Relaxed crystal structures

Ba4IrO6 (R-3c), relaxed in r2SCAN+rVV10:
{"group": "R-3c", "cell": {"a": 10.195, "c": 12.576}, "sites": [["Ba", "6a", 0, 0, 0.25], ["Ba", "18e", 0.3661, 0, 0.25], ["Ir", "6b", 0, 0, 0], ["O", "36f", 0.0217, 0.177, 0.4063]]}

Ba4CoO6 (R-3c), relaxed in r2SCAN+rVV10:
{"group": "R-3c", "cell": {"a": 10.01, "c": 12.528}, "sites": [["Ba", "6a", 0, 0, 0.25], ["Ba", "18e", 0.369, 0, 0.25], ["Co", "6b", 0, 0, 0], ["O", "36f", 0.0188, 0.1689, 0.4096]]}

Ca4CoO6 (R-3c), relaxed in r2SCAN+rVV10:
{"group": "R-3c", "cell": {"a": 9.068, "c": 11.024}, "sites": [["Ca", "6a", 0, 0, 0.25], ["Ca", "18e", 0.3688, 0, 0.25], ["Co", "6b", 0, 0, 0], ["O", "36f", 0.0289, 0.1848, 0.4004]]}

Sr4CoO6 (R-3c), relaxed in r2SCAN+rVV10:
{"group": "R-3c", "cell": {"a": 9.511, "c": 11.753}, "sites": [["Sr", "6a", 0, 0, 0.25], ["Sr", "18e", 0.3695, 0, 0.25], ["Co", "6b", 0, 0, 0], ["O", "36f", 0.0239, 0.1778, 0.4046]]}

Ra4CoO6 (R-3c), relaxed in r2SCAN+rVV10:
{"group": "R-3c", "cell": {"a": 10.275, "c": 12.904}, "sites": [["Ra", "6a", 0, 0, 0.25], ["Ra", "18e", 0.3695, 0, 0.25], ["Co", "6b", 0, 0, 0], ["O", "36f", 0.0166, 0.1645, 0.4116]]}

Ca4IrO6 (R-3c), relaxed in r2SCAN+rVV10:
{"group": "R-3c", "cell": {"a": 9.284, "c": 11.121}, "sites": [["Ca", "6a", 0, 0, 0.25], ["Ca", "18e", 0.3624, 0, 0.25], ["Ir", "6b", 0, 0, 0], ["O", "36f", 0.0317, 0.1921, 0.3957]]}

Sr4PtO6 (R-3c), relaxed in r2SCAN+rVV10:
{"group": "R-3c", "cell": {"a": 9.7, "c": 11.879}, "sites": [["Sr", "6a", 0, 0, 0.25], ["Sr", "18e", 0.3679, 0, 0.25], ["Pt", "6b", 0, 0, 0], ["O", "36f", 0.0269, 0.1856, 0.3999]]}
